Relaxed crystal structures

CuNbO3 (C2/m), relaxed in PBE:
{"group": "C2/m", "cell": {"a": 9.701, "b": 8.698, "c": 6.876, "beta": 88.39}, "sites": [["Nb", "4i", 0.2473, 0, 0.2159], ["Nb", "4g", 0, 0.2016, 0], ["Cu", "4h", 0, 0.1526, 0.5], ["Cu", "4i", 0.2133, 0, 0.6989], ["O", "4i", 0.1295, 0, 0.942], ["O", "4i", 0.3004, 0, 0.4649], ["O", "8j", 0.09, 0.162, 0.2546], ["O", "8j", 0.3677, 0.1618, 0.1045]]}

TlTaO3 (I41md), relaxed in r2SCAN:
{"group": "I4_1md", "cell": {"a": 7.547, "c": 10.611}, "sites": [["Tl", "8b", 0, 0.2806, 0.64], ["Ta", "8b", 0, 0.2486, 0.1129], ["O", "4a", 0, 0, 0.1712], ["O", "4a", 0, 0, 0.7987], ["O", "16c", 0.1861, 0.1846, -0.012]]}

TlTaO3 (Ima2), relaxed in r2SCAN:
{"group": "Ima2", "cell": {"a": 7.505, "b": 10.677, "c": 7.538}, "sites": [["Tl", "4a", 0, 0, 0], ["Tl", "4b", 0.25, 0.2298, 0.1923], ["Ta", "4a", 0, 0, 0.5097], ["Ta", "4b", 0.25, 0.75, 0.2632], ["O", "4b", 0.25, 0.0606, 0.5116], ["O", "4b", 0.25, 0.6899, 0.5122], ["O", "8c", 0.0606, 0.6266, 0.1981], ["O", "8c", 0.0657, 0.6248, 0.8282]]}

TlTaO3 (R3m), relaxed in r2SCAN:
{"group": "R3m", "cell": {"a": 7.52, "c": 18.491}, "sites": [["Tl", "3a", 0, 0, 0], ["Tl", "9b", 0.1522, 0.8478, 0.8071], ["Ta", "3a", 0, 0, 0.4635], ["Ta", "9b", 0.167, 0.833, 0.2978], ["O", "9b", 0.1227, 0.8773, 0.4002], ["O", "9b", 0.1234, 0.8766, 0.6507], ["O", "9b", 0.2084, 0.7916, 0.1934], ["O", "9b", 0.2076, 0.7924, 0.9446]]}
